Relaxed structures from a DFT study of one Au atom on free-standing monolayer h-BN with a single B vacancy

They can include metastable forms and reference structures, such as a clean host or a free molecule. Learned potentials proposed many of the starting structures, and made any amorphous part.

A slab (AuB35N36), relaxed in r2SCAN+rVV10:
72
Lattice="14.9964 0 0 -7.4982 12.9873 0 0 0 14" pbc="T T F"
N -1.253 7.936 5.915
N 1.248 7.936 5.917
B -0.002 8.658 5.908
N -0.002 10.102 5.915
B 7.497 0.003 6.011
N -2.504 5.774 6.004
N -0.002 5.773 6.003
N 2.5 5.774 6.008
B -1.253 6.493 5.966
B 1.249 6.494 5.968
B 3.749 6.493 6.014
B 11.243 6.493 6.011
N -3.751 7.934 6.002
N 3.747 7.934 6.005
B -2.503 8.658 5.963
B 2.499 8.658 5.965
N -2.501 10.101 5.999
N 2.497 10.101 5.999
B -1.251 10.824 5.963
B 1.248 10.824 5.963
N -1.249 12.267 6.003
N 1.245 12.267 6.002
B 5.007 0.002 6.133
B 9.986 0.002 6.131
N 7.496 1.445 6.054
B 6.245 2.166 6.099
B 8.748 2.166 6.097
N 6.247 3.608 6.095
N 8.746 3.608 6.093
B 2.504 4.338 6.137
B 4.997 4.327 6.101
B 7.497 4.329 6.085
B 9.996 4.327 6.098
B 12.488 4.337 6.134
N 4.998 5.771 6.057
N 7.496 5.772 6.094
N 9.994 5.771 6.054
B 6.249 6.495 6.098
B 8.744 6.495 6.097
B 4.994 8.649 6.132
B 9.999 8.649 6.131
N 4.995 1.445 6.175
N 9.997 1.445 6.171
N 3.748 3.606 6.177
N 11.245 3.606 6.174
B -0.002 4.339 6.176
N 6.249 7.938 6.172
N 8.744 7.937 6.172
B -3.743 10.818 6.172
B 3.739 10.818 6.17
B 3.744 2.162 6.296
B 11.249 2.163 6.293
N -1.262 3.631 6.257
N 1.258 3.631 6.26
B 7.496 8.662 6.293
N -4.986 10.081 6.253
N 4.982 10.081 6.252
N -3.726 12.263 6.256
N 3.722 12.263 6.252
N 2.505 1.447 6.561
N 12.486 1.448 6.559
B -1.274 2.227 6.617
B 1.269 2.227 6.62
N 7.497 10.091 6.559
B -6.207 10.772 6.617
B 6.204 10.774 6.614
B -4.936 12.974 6.62
B 4.933 12.975 6.614
N -0.003 1.724 7.022
N -6.007 12.124 7.024
N 6.006 12.127 7.014
Au 14.994 0.001 8.092
